Relaxed point defects in Zn2Al3InSe8 (P1)

Each is one defect in a periodic cell, named by the atoms that it adds and removes. Nearby atoms may have rearranged, and its site needn't be the most stable one. Unless it was free, the lattice is the bulk crystal's, which may come from another functional.

Al in place of one Se atom (Al13In4Se31Zn8, charge +1), relaxed in r2SCAN+rVV10:
56
Lattice="7.8372 -6.7902 6.4448 -7.8431 -6.7969 -6.4447 7.8521 -6.7901 -6.4629" pbc="T T T"
Se -1.894 -11.526 -10.633
Se 1.831 -11 -10.357
Al 3.778 -12.288 -9.678
Se -1.996 -9.044 -7.591
Se 0.017 -12.356 -7.399
Se 5.519 -15.99 -7.338
Se 3.942 -12.569 -7.285
Se 5.713 -9.189 -7.164
Se 2.285 -8.975 -7.161
Al 5.847 -18.197 -6.595
Al -1.972 -11.26 -6.648
Al 5.917 -11.458 -6.506
Zn 2.02 -11.29 -6.425
In 0.041 -8.08 -6.359
In 7.503 -15.016 -5.868
Se 3.836 -14.692 -4.177
Se -1.9 -11.28 -4.226
Se -4.1 -7.771 -4.151
Se 9.853 -11.318 -4.051
Se 3.857 -7.997 -4.072
Se 6.07 -11.642 -3.997
Se -1.959 -4.685 -4.041
Se 1.929 -4.603 -4.025
Se 1.991 -11.323 -3.948
Se 7.8 -7.904 -3.865
Se -0.011 -7.845 -3.82
Zn 6.016 -15.887 -3.705
Zn -2.094 -9.024 -3.264
Al 3.95 -5.698 -3.306
Al 8.271 -13.129 -3.192
Al 3.903 -12.52 -3.175
Zn 5.853 -9.194 -3.177
Al 9.79 -8.981 -3.178
Al 9.845 -15.429 -3.079
Al 1.924 -9.07 -3.058
Se 0.016 -12.379 -0.97
Se 11.804 -12.658 -0.93
Se 3.997 -5.772 -0.9
Se 3.887 -12.582 -0.774
Se 7.835 -12.36 -0.832
Se 5.588 -9.107 -0.752
Se 9.971 -8.986 -0.814
Se -0.058 -5.879 -0.764
Se 2.21 -2.324 -0.821
Se 1.959 -8.932 -0.677
Zn 1.929 -4.64 -0.193
Al 5.74 -11.33 0.011
Zn 10.011 -11.264 -0.017
In 7.766 -7.946 0.046
In 0.035 -1.184 -0.01
Zn 1.942 -11.214 0.077
Se 3.985 -7.845 2.276
Se 7.861 -7.916 2.637
Al 4.075 -5.629 3.142
Al 9.847 -9.127 3.231
Zn 5.859 -9.175 3.277

Al in place of one Se atom (Al13In4Se31Zn8, charge +3), loosely relaxed in r2SCAN+rVV10:
56
Lattice="7.8372 -6.7902 6.4448 -7.8431 -6.7969 -6.4447 7.8521 -6.7901 -6.4629" pbc="T T T"
Se -1.916 -11.419 -10.49
Se 1.848 -11.345 -10.441
Se -0.059 -12.256 -7.451
Se 5.833 -15.829 -7.235
Se 5.534 -9.357 -7.222
Se -2.161 -8.972 -7.213
Se 2.24 -8.974 -7.238
Al 4.219 -14.055 -6.52
Al -2.047 -11.243 -6.484
In 7.681 -8.067 -6.496
In 0.045 -7.805 -6.47
Al 5.805 -18.159 -6.422
Al 5.738 -11.654 -6.423
Zn 1.546 -11.013 -6.225
Al -3.95 -5.61 -4.305
Se 3.905 -7.844 -4.158
Se 3.909 -14.634 -4.063
Se -1.889 -11.417 -4.08
Se -3.907 -7.951 -4.147
Se -1.841 -4.636 -4.13
Se 5.945 -11.438 -4.008
Se 9.75 -11.282 -3.989
Se 1.902 -4.521 -4.003
Se 1.866 -11.315 -3.865
Se 0.067 -7.792 -3.859
Se 7.859 -7.82 -3.903
Se 7.923 -14.626 -3.809
Zn -1.887 -9.106 -3.316
Al 9.829 -9 -3.304
Zn 5.994 -15.953 -3.168
Al 9.895 -15.843 -3.201
Al 3.927 -12.334 -3.191
Zn 5.857 -9.079 -3.249
Al 2.032 -8.994 -3.193
Al 3.903 -5.617 -3.223
Se -0.151 -12.39 -0.959
Se 7.913 -12.197 -1.027
Se 11.769 -12.507 -0.854
Se -0.025 -5.527 -0.941
Se 2.279 -9.027 -0.809
Se 5.697 -8.965 -0.795
Se 10.11 -8.779 -0.848
Se 3.915 -5.698 -0.818
Se 2.149 -2.106 -0.842
Se 3.981 -12.451 -0.746
Al 5.969 -11.199 -0.089
Zn 1.81 -11.269 -0.042
Zn 9.909 -11.202 0.015
Zn 1.984 -4.396 -0.005
In 0.217 -7.845 0.081
In 7.804 -7.81 0.06
Se 3.89 -7.851 2.319
Se 7.821 -7.843 2.632
Al 9.746 -9.083 3.244
Al 3.915 -5.586 3.19
Zn 5.785 -9.132 3.256

Al in place of one Se atom (Al13In4Se31Zn8, charge +5), loosely relaxed in r2SCAN+rVV10:
56
Lattice="7.8372 -6.7902 6.4448 -7.8431 -6.7969 -6.4447 7.8521 -6.7901 -6.4629" pbc="T T T"
Se -1.87 -11.402 -10.457
Se 1.925 -11.525 -10.438
Al 3.938 -12.528 -9.579
Se -0.021 -12.287 -7.365
Se 2.207 -8.974 -7.282
Se 5.637 -15.849 -7.184
Se 3.946 -12.592 -7.198
Se 5.638 -9.061 -7.206
Se -2.211 -9.044 -7.144
Al 5.871 -18.087 -6.419
Zn 2.049 -11.263 -6.418
Al 5.814 -11.318 -6.444
Al -1.884 -11.238 -6.361
In -0.014 -7.892 -6.415
In 7.833 -7.901 -6.426
In 7.692 -14.626 -6.321
Se 3.874 -14.672 -4.149
Se 5.979 -11.545 -4.052
Se -3.955 -7.926 -4.108
Se -1.805 -11.464 -3.975
Se 1.892 -11.404 -3.977
Se -1.907 -4.8 -4.015
Se 9.681 -11.3 -3.901
Se 1.841 -4.497 -3.946
Se 0.026 -7.791 -3.82
Se 7.853 -7.749 -3.825
Se 7.867 -14.628 -3.748
Se 3.929 -7.909 -3.708
Zn 6.158 -9.314 -3.274
Al 1.833 -9.171 -3.256
Al 3.892 -5.433 -3.314
Zn 5.761 -15.865 -3.162
Al 3.92 -12.452 -3.221
Zn -1.958 -9.068 -3.17
Al 9.8 -8.969 -3.177
Al 9.251 -16.319 -2.953
Al 11.796 -11.705 -3.022
Al 3.973 -7.893 -1.251
Se -0.065 -12.312 -0.952
Se 7.805 -12.294 -0.944
Se -0.049 -5.516 -0.926
Se 3.943 -12.602 -0.817
Se 11.782 -12.504 -0.82
Se 2.003 -9.119 -0.789
Se 10.067 -8.963 -0.794
Se 3.911 -5.558 -0.808
Se 5.899 -9.149 -0.739
Se 2.209 -2.158 -0.746
Zn 1.982 -11.497 0.042
Zn 9.786 -11.231 0.034
Al 5.819 -11.467 0.06
Zn 1.781 -4.354 0.122
In 8.034 -7.793 0.17
Se 7.858 -7.816 2.73
Al 9.875 -9.014 3.305
Zn 6.393 -9.532 3.487

Al in place of one Se atom (Al13In4Se31Zn8, charge -1), loosely relaxed in r2SCAN+rVV10:
56
Lattice="7.8372 -6.7902 6.4448 -7.8431 -6.7969 -6.4447 7.8521 -6.7901 -6.4629" pbc="T T T"
Se -1.921 -11.245 -10.486
Se 1.928 -11.148 -10.429
Se -0.033 -12.367 -7.397
Se 5.725 -15.813 -7.251
Se 3.965 -12.561 -7.339
Se 5.665 -9.085 -7.239
Se -2.274 -9.13 -7.066
Se 2.296 -9.043 -7.127
Al 5.89 -11.351 -6.559
Al 5.864 -18.016 -6.454
Zn 2.013 -11.341 -6.453
In 0.005 -8.123 -6.452
Al -2.004 -11.375 -6.442
In 7.86 -14.557 -6.183
Se 3.718 -14.67 -4.211
Se 5.937 -11.535 -4.125
Se -4.018 -7.868 -4.135
Se 3.946 -7.876 -4.127
Se -1.912 -4.713 -4.128
Se -1.847 -11.421 -4.038
Se 9.822 -11.391 -4.046
Se 1.905 -11.309 -3.984
Se 1.925 -4.592 -4.041
Se 0.029 -7.864 -3.878
Se 7.858 -7.929 -3.879
Al 7.756 -14.38 -3.542
Al 3.86 -12.467 -3.284
Al -3.993 -5.592 -3.282
Al 3.984 -5.6 -3.273
Zn 5.854 -9.198 -3.244
Zn -1.998 -9.097 -3.202
Al 9.838 -9.105 -3.247
Al 2.01 -9.03 -3.203
Zn 5.737 -15.625 -3.125
Al 9.917 -15.614 -3.096
Se 7.82 -12.496 -1.054
Se -0.034 -5.484 -1.103
Se 3.906 -12.556 -0.875
Se 11.854 -12.534 -0.851
Se -0.026 -12.297 -0.882
Se 10.016 -9.062 -0.863
Se 2.144 -8.93 -0.855
Se 3.953 -5.776 -0.863
Se 2.176 -2.214 -0.86
Se 5.674 -9.164 -0.795
Al 5.852 -11.424 -0.098
Zn 9.842 -11.362 -0.076
Zn 1.961 -4.52 -0.084
Zn 1.998 -11.172 0.007
In 7.833 -7.985 -0.017
In -0.009 -1.136 -0.019
Se 4.013 -7.868 2.306
Se 7.827 -7.907 2.582
Zn 5.867 -9.204 3.216
Al 9.778 -9.111 3.206
Al 4.009 -5.65 3.202

Al in place of one Se atom (Al13In4Se31Zn8, charge +2, atomic moments summing to 0.5 μB), relaxed in r2SCAN+rVV10:
56
Lattice="7.8372 -6.7902 6.4448 -7.8431 -6.7969 -6.4447 7.8521 -6.7901 -6.4629" pbc="T T T"
Se -1.849 -11.475 -10.505
Se 1.831 -11.102 -10.414
Al 3.808 -12.35 -9.73
Se -0.015 -12.341 -7.382
Se 3.942 -12.566 -7.326
Se -2.185 -9.065 -7.183
Se 5.66 -9.135 -7.214
Se 2.25 -8.981 -7.223
Se 5.685 -15.834 -7.121
Al 5.9 -11.402 -6.587
Al 5.895 -18.095 -6.492
Al -1.981 -11.343 -6.458
Zn 2.02 -11.299 -6.461
In 0.043 -8.068 -6.358
In 7.832 -14.682 -6.098
Se 3.823 -14.708 -4.194
Se 6.05 -11.622 -4.085
Se 9.83 -11.397 -4.067
Se 3.903 -7.978 -4.134
Se -4.04 -7.865 -4.119
Se -1.946 -4.705 -4.104
Se -1.883 -11.333 -4.049
Se 1.988 -11.333 -3.986
Se 1.949 -4.612 -4.03
Se 7.831 -7.899 -3.887
Se 0.016 -7.864 -3.813
Al 8.141 -13.181 -3.441
Al 3.962 -5.724 -3.271
Al 3.902 -12.504 -3.203
Zn 5.876 -9.17 -3.201
Al 9.789 -9.032 -3.197
Zn 5.397 -16.151 -3.107
Al 9.848 -15.577 -3.146
Al 1.981 -9.073 -3.131
Zn -2.043 -9.037 -3.115
Se 7.829 -12.43 -0.979
Se -0.014 -12.336 -0.956
Se -0.022 -5.634 -1.016
Se 3.984 -5.782 -0.857
Se 2.192 -2.234 -0.851
Se 3.901 -12.589 -0.816
Se 11.858 -12.583 -0.846
Se 5.647 -9.115 -0.781
Se 2.133 -8.951 -0.758
Se 10.011 -9.028 -0.837
Zn 1.977 -4.545 -0.194
Al 5.775 -11.351 -0.055
Zn 9.954 -11.304 -0.034
Zn 1.951 -11.227 0.02
In 7.818 -7.953 0.011
In -0.012 -1.161 -0.037
Se 3.945 -7.854 2.276
Se 7.828 -7.897 2.602
Zn 5.84 -9.201 3.228
Al 9.773 -9.128 3.213
Al 4.056 -5.669 3.224

Al in place of one Se atom (Al13In4Se31Zn8, charge +4, atomic moments summing to 0.4 μB), loosely relaxed in r2SCAN+rVV10:
56
Lattice="7.8372 -6.7902 6.4448 -7.8431 -6.7969 -6.4447 7.8521 -6.7901 -6.4629" pbc="T T T"
Se 1.941 -11.565 -10.458
Se -1.893 -11.377 -10.46
Al 3.942 -12.53 -9.585
Se 0.023 -12.164 -7.407
Se 2.218 -8.952 -7.282
Se 5.616 -15.889 -7.249
Se 3.95 -12.585 -7.199
Se 5.647 -9.072 -7.199
Se -2.223 -9.021 -7.129
Al 5.824 -18.111 -6.422
Al 5.835 -11.33 -6.45
Zn 2.09 -11.218 -6.374
In -0.003 -7.885 -6.407
In 7.839 -7.894 -6.429
In 7.642 -14.666 -6.278
Al -1.878 -11.217 -6.349
Se 3.848 -14.661 -4.162
Se -3.942 -7.898 -4.153
Se 5.98 -11.559 -4.054
Se -1.837 -11.498 -3.989
Se 1.887 -11.397 -3.951
Se -1.909 -4.787 -4.02
Se 1.837 -4.486 -3.957
Se 9.678 -11.344 -3.924
Se 0.02 -7.791 -3.81
Se 7.871 -7.772 -3.824
Se 7.864 -14.693 -3.69
Se 3.929 -7.904 -3.725
Zn 6.177 -9.333 -3.259
Al 3.88 -5.433 -3.319
Zn 5.731 -15.835 -3.151
Al 3.919 -12.447 -3.22
Al 1.834 -9.157 -3.239
Zn -1.967 -9.109 -3.241
Al 9.835 -9.022 -3.241
Al 9.045 -16.518 -2.805
Al 11.789 -11.358 -2.843
Al 3.984 -7.903 -1.271
Se -0.074 -12.3 -0.935
Se 7.804 -12.287 -0.94
Se 10.138 -9.014 -0.875
Se -0.045 -5.545 -0.919
Se 3.947 -12.6 -0.818
Se 11.782 -12.591 -0.799
Se 2.009 -9.102 -0.782
Se 3.929 -5.562 -0.823
Se 2.203 -2.175 -0.756
Se 5.916 -9.13 -0.744
Zn 1.987 -11.474 0.032
Zn 9.824 -11.261 0.02
Al 5.821 -11.445 0.053
In 8.128 -7.758 0.112
Zn 1.795 -4.381 0.124
Se 7.849 -7.805 2.719
Al 9.847 -9.002 3.298
Zn 6.404 -9.523 3.488

In in place of one Se atom (Al12In5Se31Zn8, charge +3), loosely relaxed in r2SCAN+rVV10:
56
Lattice="7.8372 -6.7902 6.4448 -7.8431 -6.7969 -6.4447 7.8521 -6.7901 -6.4629" pbc="T T T"
Se -1.913 -11.413 -10.493
Se 1.837 -11.364 -10.463
Se -0.043 -12.291 -7.444
Se 5.833 -15.861 -7.275
Se 2.24 -9.016 -7.258
Se 5.568 -9.22 -7.211
Se -2.164 -8.997 -7.2
In 4.107 -13.739 -6.799
Al -2.036 -11.267 -6.487
In 7.746 -7.978 -6.483
In 0.047 -7.85 -6.474
Al 5.805 -18.143 -6.429
Al 5.929 -11.394 -6.343
Zn 1.582 -11.06 -6.231
Al -3.968 -5.63 -4.434
Se 3.904 -7.845 -4.165
Se 3.897 -14.644 -4.054
Se -1.891 -11.461 -4.091
Se -1.862 -4.654 -4.107
Se 9.743 -11.313 -4.004
Se -3.902 -7.938 -3.992
Se 1.9 -4.522 -3.982
Se 5.946 -11.442 -3.95
Se 1.885 -11.323 -3.858
Se 0.073 -7.806 -3.869
Se 7.855 -7.82 -3.892
Se 7.91 -14.642 -3.812
Zn -1.838 -9.169 -3.304
Al 9.8 -9.037 -3.292
Zn 5.948 -15.936 -3.174
Al 9.883 -15.872 -3.221
Al 3.909 -12.397 -3.168
Zn 5.845 -9.055 -3.225
Al 2.037 -8.993 -3.197
Al 3.908 -5.613 -3.233
Se -0.133 -12.344 -0.983
Se 7.908 -12.239 -1.018
Se -0.038 -5.53 -0.954
Se 11.78 -12.523 -0.853
Se 10.017 -8.888 -0.853
Se 2.274 -8.967 -0.813
Se 5.664 -8.988 -0.777
Se 3.927 -5.719 -0.829
Se 2.165 -2.128 -0.813
Se 3.977 -12.441 -0.694
Al 5.996 -11.208 -0.059
Zn 9.902 -11.252 0.034
Zn 1.79 -11.196 -0.043
Zn 2.007 -4.42 -0.004
In 0.152 -7.88 0.079
In 7.785 -7.848 0.069
Se 3.882 -7.872 2.318
Se 7.829 -7.856 2.642
Zn 5.792 -9.137 3.235
Al 3.907 -5.608 3.192
Al 9.776 -9.071 3.264

In in place of one Se atom (Al12In5Se31Zn8, charge -1), loosely relaxed in r2SCAN+rVV10:
56
Lattice="7.8372 -6.7902 6.4448 -7.8431 -6.7969 -6.4447 7.8521 -6.7901 -6.4629" pbc="T T T"
Se -1.929 -11.265 -10.49
Se 1.953 -11.168 -10.427
Se -0.036 -12.362 -7.405
Se 5.692 -15.83 -7.301
Se 3.979 -12.558 -7.33
Se 5.663 -9.065 -7.221
Se 2.306 -9.052 -7.11
Se -2.283 -9.133 -7.041
Al 5.852 -18.019 -6.465
Al 5.891 -11.333 -6.544
In 0.007 -8.088 -6.495
In 7.845 -7.915 -6.464
Al -2.004 -11.384 -6.437
Zn 2.01 -11.354 -6.448
In 7.853 -14.562 -6.333
Se 3.685 -14.66 -4.222
Se 5.932 -11.509 -4.115
Se -4.011 -7.877 -4.142
Se 3.945 -7.869 -4.145
Se -1.905 -4.708 -4.108
Se -1.837 -11.444 -4.037
Se 9.814 -11.388 -4.029
Se 1.896 -11.328 -3.985
Se 1.923 -4.58 -4.022
Se 0.039 -7.867 -3.907
Se 7.861 -7.924 -3.865
In 7.745 -14.498 -3.586
Al 3.867 -12.458 -3.28
Al -3.974 -5.613 -3.274
Al 3.972 -5.609 -3.268
Zn 5.845 -9.181 -3.236
Zn -1.984 -9.113 -3.247
Al 9.843 -9.102 -3.238
Al 2.013 -9.042 -3.238
Zn 5.599 -15.704 -3.092
Al 10.008 -15.663 -3.084
Se -0.029 -5.427 -1.123
Se 7.825 -12.431 -1.002
Se 3.92 -12.555 -0.871
Se 11.844 -12.541 -0.85
Se -0.025 -12.289 -0.871
Se 10.018 -9.045 -0.853
Se 2.169 -8.942 -0.894
Se 3.943 -5.77 -0.857
Se 5.668 -9.143 -0.786
Se 2.18 -2.195 -0.847
Al 5.849 -11.399 -0.073
Zn 1.966 -4.5 -0.059
Zn 9.851 -11.342 -0.05
Zn 2.011 -11.172 0.002
In 7.831 -7.977 -0.006
Se 4.047 -7.867 2.298
Se 7.82 -7.895 2.595
Zn 5.881 -9.205 3.242
Al 9.762 -9.1 3.223
Al 4.005 -5.649 3.204

In in place of one Se atom (Al12In5Se31Zn8, charge -3), loosely relaxed in r2SCAN+rVV10:
56
Lattice="7.8372 -6.7902 6.4448 -7.8431 -6.7969 -6.4447 7.8521 -6.7901 -6.4629" pbc="T T T"
Se 1.935 -11.349 -10.57
Se -1.91 -11.396 -10.544
Se 5.508 -9.399 -7.357
Se -0.207 -12.029 -7.33
Se 5.696 -15.776 -7.225
In 3.821 -12.747 -7.203
Se 2.194 -9.096 -7.235
Se -2.296 -8.91 -7.222
Al 5.889 -18.069 -6.528
In 0.014 -7.961 -6.5
Al 5.952 -11.543 -6.377
Al -2.143 -11.161 -6.428
Zn 1.879 -11.467 -6.263
In 7.669 -8.021 -6.167
Se -4.019 -8.067 -4.327
Se 3.9 -14.594 -4.209
Se -1.936 -4.789 -4.157
Se 3.918 -7.866 -4.108
Se -1.964 -11.424 -4.044
Se 9.775 -11.329 -4.019
Se 1.94 -4.552 -4.003
Se 6.012 -11.353 -3.933
Se 0.009 -7.888 -3.862
Se 7.898 -14.731 -3.836
Se 1.863 -11.285 -3.8
Al 3.941 -12.351 -3.288
Al -3.975 -5.839 -3.341
Zn 5.796 -15.887 -3.216
Al 9.882 -15.941 -3.178
Al 11.745 -12.462 -3.241
Zn -2.051 -9.106 -3.219
Al 2.001 -9.011 -3.161
Se 7.91 -7.843 -3.2
Al 3.938 -5.609 -3.246
Al 9.913 -9.115 -3.097
Zn 5.818 -9.11 -3.023
Se -0.085 -12.298 -1.013
Se 7.876 -12.278 -0.975
Se 2.164 -2.124 -0.967
Se 3.951 -12.519 -0.89
Se 0.142 -5.5 -0.902
Se 11.843 -12.564 -0.836
Se 2.265 -8.946 -0.799
Se 3.952 -5.739 -0.836
Se 10.294 -9.016 -0.748
Se 5.547 -9.065 -0.607
In 7.894 -7.842 -0.404
Zn 1.936 -11.27 -0.12
Al 5.861 -11.321 -0.064
Zn 9.9 -11.28 -0.001
In 0.071 -7.907 0.011
Zn 2.079 -4.338 -0.046
Se 7.849 -7.992 2.333
Se 3.875 -7.907 2.347
Zn 5.899 -9.277 3.186
Al 9.826 -9.029 3.151

In in place of one Se atom (Al12In5Se31Zn8, charge +2, atomic moments summing to 0.5 μB), relaxed in r2SCAN+rVV10:
56
Lattice="7.8372 -6.7902 6.4448 -7.8431 -6.7969 -6.4447 7.8521 -6.7901 -6.4629" pbc="T T T"
Se -1.856 -11.447 -10.511
Se 1.86 -11.185 -10.401
Al 3.851 -12.401 -9.715
Se -0.02 -12.332 -7.409
Se 3.946 -12.556 -7.31
Se 5.603 -15.851 -7.189
Se -2.169 -9.055 -7.185
Se 5.655 -9.069 -7.227
Se 2.265 -8.996 -7.142
Al 5.857 -11.33 -6.562
Al 5.871 -18.096 -6.496
Al -1.977 -11.336 -6.47
In 7.753 -14.656 -6.374
Zn 1.995 -11.327 -6.427
In 0.039 -8.011 -6.353
Se 3.834 -14.672 -4.204
Se 5.964 -11.527 -4.101
Se -1.851 -11.38 -4.062
Se 9.858 -11.362 -4.082
Se -4.035 -7.878 -4.141
Se 3.893 -7.945 -4.129
Se -1.939 -4.694 -4.091
Se 1.924 -11.334 -3.959
Se 1.95 -4.578 -4.028
Se 7.834 -7.887 -3.887
Se 0.004 -7.862 -3.799
In 8.114 -13.527 -3.589
Al 3.952 -5.694 -3.269
Al 3.881 -12.457 -3.215
Zn 5.863 -9.154 -3.211
Zn -2.052 -9.084 -3.18
Al 9.79 -9.04 -3.209
Zn 5.388 -16.124 -3.11
Al 10.022 -15.772 -3.058
Al 1.98 -9.064 -3.145
Se -0.039 -5.505 -1.035
Se 11.83 -12.563 -0.857
Se 7.82 -12.393 -0.938
Se -0.014 -12.306 -0.935
Se 3.977 -5.76 -0.859
Se 2.201 -2.191 -0.866
Se 3.9 -12.561 -0.822
Se 5.631 -9.105 -0.783
Se 9.993 -9.006 -0.845
Se 2.132 -8.926 -0.762
Zn 1.999 -4.492 -0.157
Al 5.785 -11.342 -0.042
Zn 9.916 -11.282 -0.037
Zn 1.97 -11.211 0.02
In 7.799 -7.942 -0.008
In -0.001 -1.14 -0.029
Se 3.945 -7.865 2.287
Se 7.837 -7.87 2.586
Zn 5.883 -9.194 3.234
Al 9.784 -9.096 3.201
Al 4.042 -5.645 3.212

In in place of one Se atom (Al12In5Se31Zn8, charge -2, atomic moments summing to 0.6 μB), relaxed in r2SCAN+rVV10:
56
Lattice="7.8372 -6.7902 6.4448 -7.8431 -6.7969 -6.4447 7.8521 -6.7901 -6.4629" pbc="T T T"
Se -1.931 -11.388 -10.534
Se 1.922 -11.37 -10.533
Se -0.204 -12.236 -7.455
Se 5.589 -15.811 -7.27
In 3.831 -12.759 -7.172
Se 5.655 -9.276 -7.17
Se 2.18 -9.182 -7.228
Se -2.179 -8.992 -7.207
Al 5.793 -18.063 -6.495
Al -2.068 -11.259 -6.47
In 7.748 -7.959 -6.467
In 0.078 -7.941 -6.448
Al 5.976 -11.565 -6.326
Zn 1.819 -11.531 -6.297
Se -3.959 -8.003 -4.362
Se 3.883 -14.621 -4.141
Se -1.931 -11.452 -4.068
Se 3.883 -7.829 -4.148
Se -1.925 -4.7 -4.126
Se 9.764 -11.363 -3.977
Se 1.928 -4.475 -4.017
Se 6.016 -11.385 -3.896
Se 7.899 -7.897 -3.851
Se 7.905 -14.68 -3.811
Se 1.845 -11.291 -3.82
Se 0.017 -7.888 -3.829
Al 3.925 -12.347 -3.267
Zn -2.052 -9.129 -3.252
Al 9.914 -9.077 -3.267
Al -3.946 -5.803 -3.306
Al 3.905 -5.587 -3.253
Zn 5.858 -15.873 -3.209
Al 9.828 -15.948 -3.174
Al 11.765 -12.461 -3.242
Zn 5.83 -9.072 -3.166
Al 2.021 -9.025 -3.153
Se 3.959 -12.554 -0.863
Se -0.106 -12.306 -0.917
Se 7.876 -12.282 -0.919
Se 10.194 -8.91 -0.904
Se 0.126 -5.501 -0.917
Se 11.789 -12.58 -0.828
Se 2.332 -8.975 -0.801
Se 3.913 -5.699 -0.845
Se 2.165 -2.118 -0.831
Se 5.566 -9.052 -0.744
Zn 1.999 -11.263 -0.063
Al 5.845 -11.299 -0.058
In 7.846 -7.904 -0.071
Zn 9.896 -11.194 -0.042
In 0.051 -7.97 -0.021
Zn 2.033 -4.402 0.032
Se 3.885 -7.936 2.41
Se 7.82 -7.872 2.628
Al 9.811 -8.998 3.232
Zn 5.87 -9.235 3.283

In in place of one Zn atom (Al12In5Se32Zn7, charge +1), loosely relaxed in r2SCAN+rVV10:
56
Lattice="7.8372 -6.7902 6.4448 -7.8431 -6.7969 -6.4447 7.8521 -6.7901 -6.4629" pbc="T T T"
Se -1.898 -11.452 -10.519
Se 1.941 -11.337 -10.458
Al 3.903 -12.472 -9.693
Se -0.025 -12.297 -7.407
Se 3.961 -12.529 -7.29
Se 2.2 -8.988 -7.288
Se 5.655 -15.864 -7.233
Se -2.19 -9.067 -7.218
Se 5.659 -9.052 -7.086
Al 5.849 -18.107 -6.477
In 7.836 -14.736 -6.466
Al -2.001 -11.315 -6.478
Zn 2.001 -11.271 -6.455
Al 5.869 -11.359 -6.436
In -0.004 -7.949 -6.446
In 7.898 -7.887 -6.4
Se 3.899 -14.671 -4.154
Se -1.909 -11.457 -4.069
Se -3.964 -7.905 -4.139
Se 3.879 -7.874 -4.138
Se -1.874 -4.756 -4.087
Se 5.951 -11.433 -4.038
Se 1.923 -11.333 -3.992
Se 9.734 -11.325 -4
Se 1.909 -4.535 -3.987
Se 7.837 -14.664 -3.868
Se 0.02 -7.89 -3.853
Se 7.862 -7.863 -3.816
Al 3.921 -12.429 -3.253
Al 11.747 -12.362 -3.252
Al 3.92 -5.628 -3.253
Zn 5.835 -15.94 -3.226
Al 9.774 -15.875 -3.209
Zn -1.997 -9.149 -3.219
Al 1.999 -9.067 -3.212
Zn 5.821 -9.116 -3.206
Al 9.843 -9.064 -3.214
Se 7.834 -12.333 -0.964
Se 11.799 -12.537 -0.858
Se -0.038 -12.317 -0.95
Se -0.033 -5.526 -0.944
Se 3.945 -12.546 -0.846
Se 2.186 -8.984 -0.828
Se 10.057 -8.991 -0.83
Se 3.949 -5.741 -0.845
Se 2.188 -2.197 -0.824
Se 5.651 -9.071 -0.73
Al 5.86 -11.344 -0.08
In 7.859 -7.919 -0.074
Zn 1.995 -11.271 -0.025
Zn 9.844 -11.277 -0.01
Zn 1.998 -4.486 -0.006
Se 3.783 -7.833 2.269
Se 7.949 -7.784 2.56
In 5.836 -9.112 3.237
Al 9.89 -9.068 3.235

In in place of one Zn atom (Al12In5Se32Zn7, charge -1), loosely relaxed in r2SCAN+rVV10:
56
Lattice="7.8372 -6.7902 6.4448 -7.8431 -6.7969 -6.4447 7.8521 -6.7901 -6.4629" pbc="T T T"
Se -1.895 -11.44 -10.541
Se 1.946 -11.321 -10.477
Al 3.884 -12.473 -9.689
Se 3.933 -12.544 -7.287
Se -0.008 -12.073 -7.314
Se 2.263 -8.904 -7.293
Se 5.626 -15.831 -7.207
Se 5.651 -9.063 -7.212
Se -2.268 -8.986 -7.221
Al 5.885 -18.099 -6.519
Al 5.842 -11.311 -6.491
Al -2.023 -11.226 -6.462
In -0.011 -7.993 -6.458
Zn 2.051 -11.174 -6.424
In 7.954 -7.892 -6.129
Se 3.914 -14.652 -4.207
Se -1.936 -11.421 -4.058
Se 5.932 -11.422 -4.073
Se -4.031 -7.911 -4.123
Se 3.902 -7.891 -4.128
Se -1.879 -4.835 -4.088
Se 1.941 -11.324 -3.975
Se 9.738 -11.305 -4.035
Se 1.917 -4.601 -4
Se 7.846 -14.688 -3.876
Se 0.014 -7.92 -3.833
Al 3.928 -12.446 -3.254
Al 11.73 -12.36 -3.257
Se 7.832 -7.865 -3.258
Al 3.942 -5.634 -3.255
Zn 5.819 -15.925 -3.225
Al 9.805 -15.859 -3.21
Zn -2.041 -9.126 -3.187
Al 2.011 -9.066 -3.189
Zn 5.764 -9.177 -3.078
Al 9.853 -9.109 -3.07
Se 7.812 -12.351 -0.973
Se -0.04 -12.273 -1.014
Se 2.253 -2.217 -0.973
Se 3.899 -12.603 -0.851
Se 11.836 -12.571 -0.87
Se -0.035 -5.508 -0.925
Se 2.235 -8.954 -0.816
Se 3.986 -5.744 -0.847
Se 10.234 -9.094 -0.729
Se 5.498 -9.165 -0.625
In 7.864 -7.924 -0.46
Al 5.818 -11.413 -0.067
Zn 1.956 -11.261 -0.069
Zn 2.015 -4.427 -0.069
Zn 9.848 -11.356 -0.012
In -0.005 -7.954 -0.041
Se 3.768 -7.798 2.229
Se 7.962 -7.871 2.332
Al 9.882 -9.091 3.145
In 5.87 -9.126 3.155
